Relaxed structures: K(110) on Ti-ended Ti3SiC2(0001) (312 MAX structure)

The metal film is strained to fit the substrate, and the learned potential PET-MAD placed it. DFT then relaxed the substrate's upper half and the film's two nearest planes, with the rest of the film rigid.

The interface (60 C, 24 K, 30 Si and 90 Ti atoms), relaxed in r2SCAN+rVV10:
204
Lattice="4.5923 7.9541 0 -13.7769 2.6514 0 0 0 41.5232" pbc="T T F"
Si -10.717 2.65 5.5
Si -7.655 2.65 5.5
Si -4.594 2.65 5.5
Si -1.532 2.65 5.5
Si 1.529 2.65 5.5
Si -9.186 5.301 5.5
Si -6.125 5.301 5.5
Si -3.063 5.301 5.5
Si -0.002 5.301 5.5
Si 3.06 5.301 5.5
Si -7.655 7.952 5.5
Si -4.594 7.952 5.5
Si -1.532 7.952 5.5
Si 1.529 7.952 5.5
Si 4.591 7.952 5.5
Ti -4.593 0.884 7.644
Ti -1.531 0.884 7.644
Ti -12.246 3.535 7.644
Ti -9.185 3.535 7.644
Ti -6.123 3.535 7.644
Ti -3.062 3.535 7.644
Ti 0 3.535 7.644
Ti -10.716 6.186 7.644
Ti -7.654 6.186 7.644
Ti -4.593 6.186 7.644
Ti -1.531 6.186 7.644
Ti 1.53 6.186 7.644
Ti -9.185 8.838 7.644
Ti -6.123 8.838 7.644
Ti -3.062 8.838 7.644
C -9.185 1.767 8.748
C -6.123 1.767 8.748
C -3.062 1.767 8.748
C 0 1.767 8.748
C -10.715 4.419 8.748
C -7.654 4.419 8.748
C -4.592 4.419 8.748
C -1.531 4.419 8.748
C 1.531 4.419 8.748
C -9.185 7.07 8.748
C -6.123 7.07 8.748
C -3.062 7.07 8.748
C 0 7.07 8.748
C 3.062 7.07 8.748
C -7.654 9.721 8.748
Ti 0 0 10.032
Ti -10.715 2.651 10.032
Ti -7.654 2.651 10.032
Ti -4.592 2.651 10.032
Ti -1.531 2.651 10.032
Ti 1.531 2.651 10.032
Ti -9.185 5.303 10.032
Ti -6.123 5.303 10.032
Ti -3.061 5.303 10.032
Ti 0 5.303 10.032
Ti 3.062 5.303 10.032
Ti -7.654 7.954 10.032
Ti -4.592 7.954 10.032
Ti -1.531 7.954 10.032
Ti 1.531 7.954 10.032
C -4.592 0.884 11.311
C -1.531 0.884 11.311
C -12.246 3.535 11.311
C -9.185 3.535 11.311
C -6.123 3.535 11.311
C -3.062 3.535 11.311
C 0 3.535 11.311
C -10.715 6.186 11.311
C -7.654 6.186 11.311
C -4.592 6.186 11.311
C -1.531 6.186 11.311
C 1.531 6.186 11.311
C -9.185 8.838 11.311
C -6.123 8.838 11.311
C -3.062 8.838 11.311
Ti -9.184 1.768 12.421
Ti -6.123 1.768 12.421
Ti -3.062 1.768 12.421
Ti 0 1.768 12.421
Ti -10.715 4.419 12.421
Ti -7.654 4.419 12.421
Ti -4.592 4.419 12.421
Ti -1.531 4.419 12.421
Ti 1.531 4.419 12.421
Ti -9.184 7.07 12.421
Ti -6.123 7.07 12.421
Ti -3.062 7.07 12.421
Ti 0 7.07 12.421
Ti 3.062 7.07 12.421
Ti -7.654 9.722 12.421
Si -10.709 2.648 14.449
Si -4.588 2.643 14.449
Si -7.659 2.66 14.449
Si -1.532 2.657 14.449
Si 1.531 2.657 14.449
Si -9.185 5.299 14.449
Si -6.123 5.304 14.449
Si -3.058 5.301 14.448
Si -0.008 5.302 14.449
Si -10.705 7.954 14.449
Si -7.654 7.96 14.449
Si -4.602 7.954 14.448
Si -1.514 7.953 14.449
Si 1.521 7.961 14.449
Si -9.185 10.597 14.449
Ti -9.184 1.768 16.492
Ti -6.123 1.769 16.491
Ti -3.061 1.768 16.496
Ti -0.001 1.767 16.49
Ti -10.715 4.418 16.492
Ti -7.653 4.419 16.494
Ti -4.593 4.418 16.491
Ti -1.531 4.419 16.495
Ti 1.531 4.421 16.49
Ti -9.183 7.071 16.494
Ti -6.124 7.07 16.494
Ti -3.062 7.071 16.489
Ti 0.002 7.069 16.495
Ti 3.06 7.071 16.492
Ti -7.653 9.721 16.494
C -4.591 0.885 17.597
C -1.529 0.884 17.597
C -12.246 3.536 17.594
C -9.184 3.536 17.597
C -6.122 3.536 17.598
C -3.062 3.535 17.597
C 0 3.535 17.595
C -10.714 6.188 17.594
C -7.652 6.187 17.598
C -4.591 6.186 17.595
C -1.531 6.187 17.595
C 1.532 6.187 17.599
C -9.184 8.838 17.597
C -6.123 8.838 17.597
C -3.061 8.838 17.594
Ti -10.713 2.648 18.86
Ti -7.654 2.653 18.862
Ti -4.591 2.653 18.863
Ti -1.531 2.652 18.864
Ti 1.529 2.655 18.852
Ti -9.18 5.303 18.858
Ti -6.122 5.302 18.863
Ti -3.061 5.299 18.857
Ti 0.001 5.301 18.862
Ti 3.063 5.305 18.861
Ti -7.652 7.954 18.866
Ti -4.594 7.956 18.857
Ti -1.528 7.955 18.853
Ti 1.534 7.955 18.864
Ti 4.592 7.951 18.859
C -9.186 1.769 20.191
C -6.124 1.771 20.184
C -3.061 1.769 20.193
C -0.001 1.77 20.181
C -10.711 4.419 20.172
C -7.653 4.419 20.192
C -4.592 4.417 20.192
C -1.53 4.418 20.19
C 1.529 4.421 20.188
C -9.183 7.071 20.186
C -6.123 7.072 20.192
C -3.06 7.071 20.173
C 0.003 7.071 20.184
C 3.062 7.07 20.195
C -7.652 9.719 20.189
Ti -1.522 0.886 21.233
Ti -12.241 3.543 21.205
Ti -9.189 3.541 21.236
Ti -6.124 3.535 21.24
Ti -3.059 3.538 21.237
Ti 0.004 3.532 21.235
Ti -10.717 6.179 21.209
Ti -7.656 6.186 21.234
Ti -4.582 6.189 21.216
Ti -1.533 6.193 21.215
Ti 1.529 6.187 21.237
Ti -9.182 8.839 21.234
Ti -6.119 8.839 21.24
Ti -3.059 8.832 21.218
Ti -0.007 8.837 21.219
K -3.338 1.165 24.593
K -7.964 2.028 24.596
K -12.535 2.896 24.597
K -1.047 5.114 24.592
K -5.652 6.001 24.595
K -10.224 6.908 24.593
K 0.075 2.659 28.568
K -4.523 3.534 28.573
K -9.117 4.413 28.568
K 2.371 6.638 28.568
K -2.226 7.51 28.565
K -6.821 8.389 28.57
K -3.328 1.112 32.347
K -7.92 1.996 32.347
K -12.512 2.879 32.347
K -1.032 5.089 32.347
K -5.624 5.973 32.347
K -10.216 6.856 32.347
K 0.116 2.658 36.096
K -4.476 3.542 36.096
K -9.068 4.426 36.096
K 2.413 6.635 36.096
K -2.18 7.519 36.096
K -6.772 8.403 36.096

The strained film alone (24 K atoms), relaxed in r2SCAN+rVV10:
24
Lattice="4.5923 7.9541 0 -13.7769 2.6514 0 0 0 41.5232" pbc="T T F"
K -3.328 1.155 24.73
K -7.934 2.02 24.739
K -12.522 2.912 24.745
K -1.03 5.126 24.731
K -5.628 5.995 24.739
K -10.212 6.891 24.731
K 0.054 2.657 28.522
K -4.54 3.531 28.525
K -9.132 4.415 28.518
K 2.357 6.635 28.512
K -2.244 7.507 28.521
K -6.833 8.391 28.517
K -3.328 1.112 32.347
K -7.92 1.996 32.347
K -12.512 2.879 32.347
K -1.032 5.089 32.347
K -5.624 5.973 32.347
K -10.216 6.856 32.347
K 0.116 2.658 36.096
K -4.476 3.542 36.096
K -9.068 4.426 36.096
K 2.413 6.635 36.096
K -2.18 7.519 36.096
K -6.772 8.403 36.096

The substrate's slab alone (60 C, 30 Si and 90 Ti atoms), relaxed in r2SCAN+rVV10:
180
Lattice="4.5923 7.9541 0 -13.7769 2.6514 0 0 0 41.5232" pbc="T T F"
Si -10.717 2.65 5.5
Si -7.655 2.65 5.5
Si -4.594 2.65 5.5
Si -1.532 2.65 5.5
Si 1.529 2.65 5.5
Si -9.186 5.301 5.5
Si -6.125 5.301 5.5
Si -3.063 5.301 5.5
Si -0.002 5.301 5.5
Si 3.06 5.301 5.5
Si -7.655 7.952 5.5
Si -4.594 7.952 5.5
Si -1.532 7.952 5.5
Si 1.529 7.952 5.5
Si 4.591 7.952 5.5
Ti -4.593 0.884 7.644
Ti -1.531 0.884 7.644
Ti -12.246 3.535 7.644
Ti -9.185 3.535 7.644
Ti -6.123 3.535 7.644
Ti -3.062 3.535 7.644
Ti 0 3.535 7.644
Ti -10.716 6.186 7.644
Ti -7.654 6.186 7.644
Ti -4.593 6.186 7.644
Ti -1.531 6.186 7.644
Ti 1.53 6.186 7.644
Ti -9.185 8.838 7.644
Ti -6.123 8.838 7.644
Ti -3.062 8.838 7.644
C -9.185 1.767 8.748
C -6.123 1.767 8.748
C -3.062 1.767 8.748
C 0 1.767 8.748
C -10.715 4.419 8.748
C -7.654 4.419 8.748
C -4.592 4.419 8.748
C -1.531 4.419 8.748
C 1.531 4.419 8.748
C -9.185 7.07 8.748
C -6.123 7.07 8.748
C -3.062 7.07 8.748
C 0 7.07 8.748
C 3.062 7.07 8.748
C -7.654 9.721 8.748
Ti 0 0 10.032
Ti -10.715 2.651 10.032
Ti -7.654 2.651 10.032
Ti -4.592 2.651 10.032
Ti -1.531 2.651 10.032
Ti 1.531 2.651 10.032
Ti -9.185 5.303 10.032
Ti -6.123 5.303 10.032
Ti -3.061 5.303 10.032
Ti 0 5.303 10.032
Ti 3.062 5.303 10.032
Ti -7.654 7.954 10.032
Ti -4.592 7.954 10.032
Ti -1.531 7.954 10.032
Ti 1.531 7.954 10.032
C -4.592 0.884 11.311
C -1.531 0.884 11.311
C -12.246 3.535 11.311
C -9.185 3.535 11.311
C -6.123 3.535 11.311
C -3.062 3.535 11.311
C 0 3.535 11.311
C -10.715 6.186 11.311
C -7.654 6.186 11.311
C -4.592 6.186 11.311
C -1.531 6.186 11.311
C 1.531 6.186 11.311
C -9.185 8.838 11.311
C -6.123 8.838 11.311
C -3.062 8.838 11.311
Ti -9.184 1.768 12.421
Ti -6.123 1.768 12.421
Ti -3.062 1.768 12.421
Ti 0 1.768 12.421
Ti -10.715 4.419 12.421
Ti -7.654 4.419 12.421
Ti -4.592 4.419 12.421
Ti -1.531 4.419 12.421
Ti 1.531 4.419 12.421
Ti -9.184 7.07 12.421
Ti -6.123 7.07 12.421
Ti -3.062 7.07 12.421
Ti 0 7.07 12.421
Ti 3.062 7.07 12.421
Ti -7.654 9.722 12.421
Si 0 0 14.446
Si -10.715 2.651 14.446
Si -7.654 2.651 14.446
Si -4.592 2.651 14.446
Si -1.531 2.651 14.446
Si 1.531 2.651 14.446
Si -9.185 5.303 14.446
Si -6.123 5.303 14.446
Si -3.062 5.303 14.446
Si 0 5.303 14.446
Si 3.062 5.303 14.446
Si -7.654 7.954 14.446
Si -4.592 7.954 14.446
Si -1.531 7.954 14.446
Si 1.531 7.954 14.446
Ti -9.184 1.767 16.487
Ti -6.123 1.767 16.487
Ti -3.061 1.767 16.487
Ti 0 1.767 16.487
Ti -10.715 4.418 16.487
Ti -7.654 4.418 16.487
Ti -4.592 4.418 16.487
Ti -1.531 4.418 16.487
Ti 1.531 4.418 16.487
Ti -9.184 7.07 16.487
Ti -6.123 7.07 16.487
Ti -3.061 7.07 16.487
Ti 0 7.07 16.487
Ti 3.062 7.07 16.487
Ti -7.654 9.721 16.487
C -4.592 0.883 17.59
C -1.53 0.883 17.59
C -12.246 3.534 17.59
C -9.184 3.534 17.59
C -6.123 3.534 17.59
C -3.061 3.534 17.59
C 0 3.534 17.59
C -10.715 6.186 17.59
C -7.653 6.186 17.59
C -4.592 6.186 17.59
C -1.53 6.186 17.59
C 1.531 6.186 17.59
C -9.184 8.837 17.59
C -6.123 8.837 17.59
C -3.061 8.837 17.59
Ti 0.001 -0.001 18.853
Ti -10.715 2.651 18.853
Ti -7.653 2.651 18.853
Ti -4.591 2.651 18.853
Ti -1.53 2.651 18.853
Ti 1.532 2.651 18.853
Ti -9.184 5.302 18.853
Ti -6.122 5.302 18.853
Ti -3.061 5.302 18.853
Ti 0.001 5.302 18.853
Ti 3.062 5.302 18.853
Ti -7.653 7.953 18.853
Ti -4.592 7.953 18.853
Ti -1.53 7.953 18.853
Ti 1.532 7.953 18.853
C -9.184 1.767 20.187
C -6.122 1.767 20.187
C -3.061 1.767 20.187
C 0.001 1.767 20.187
C -10.714 4.418 20.187
C -7.653 4.418 20.187
C -4.591 4.418 20.187
C -1.53 4.418 20.187
C 1.532 4.418 20.187
C -9.184 7.069 20.187
C -6.122 7.069 20.187
C -3.061 7.069 20.187
C 0.001 7.069 20.187
C 3.063 7.069 20.187
C -7.653 9.721 20.187
Ti -4.591 0.883 21.218
Ti -1.53 0.883 21.218
Ti -12.245 3.534 21.218
Ti -9.184 3.534 21.218
Ti -6.122 3.534 21.218
Ti -3.06 3.534 21.218
Ti 0.001 3.534 21.218
Ti -10.714 6.186 21.218
Ti -7.653 6.186 21.218
Ti -4.591 6.186 21.218
Ti -1.53 6.186 21.218
Ti 1.532 6.186 21.218
Ti -9.184 8.837 21.218
Ti -6.122 8.837 21.218
Ti -3.06 8.837 21.218

The strained film alone (24 K atoms), relaxed in r2SCAN+rVV10:
24
Lattice="4.5923 7.9541 0 -13.7769 2.6514 0 0 0 41.5232" pbc="T T F"
K -3.299 1.074 23.398
K -7.891 1.958 23.398
K -12.483 2.842 23.398
K -1.003 5.051 23.398
K -5.595 5.935 23.398
K -10.187 6.819 23.398
K 0.145 2.621 27.147
K -4.447 3.505 27.147
K -9.039 4.388 27.147
K 2.441 6.598 27.147
K -2.151 7.482 27.147
K -6.743 8.366 27.147
K -3.299 1.074 30.896
K -7.891 1.958 30.896
K -12.483 2.842 30.896
K -1.003 5.051 30.896
K -5.595 5.935 30.896
K -10.187 6.819 30.896
K 0.145 2.621 34.645
K -4.447 3.505 34.645
K -9.039 4.388 34.645
K 2.441 6.598 34.645
K -2.151 7.482 34.645
K -6.743 8.366 34.645
